Relaxed structures: Ni2In3 with Cu on 3 of 8 Ni sites

The cell and atoms relaxed within their starting symmetry. The learned potential PET-MAD chose the sites of any additives.

The crystal (Cu3In12Ni5), relaxed in r2SCAN:
20
Lattice="6.907 -0.0326 0.0243 2.6599 6.3787 0.0256 2.8312 1.8797 8.2022" pbc="T T T"
Ni 4.9 1.711 0.322
In 2.64 3.234 0.751
In 2.86 0.354 1.322
Ni 7.481 1.88 1.818
In 5.54 3.662 2.018
Cu 3.491 5.398 2.367
In 8.075 6.935 2.791
In 8.336 4.016 3.396
Ni 6.053 5.512 3.863
In 1.509 0.99 4.059
Cu 6.321 2.651 4.416
In 4.02 4.197 4.862
In 4.283 1.273 5.445
Ni 8.885 2.809 5.87
In 6.982 4.607 6.183
Cu 4.886 6.319 6.478
In 9.53 7.881 6.961
In 9.738 4.937 7.534
Ni 7.436 6.534 7.944
In 2.864 1.952 8.173
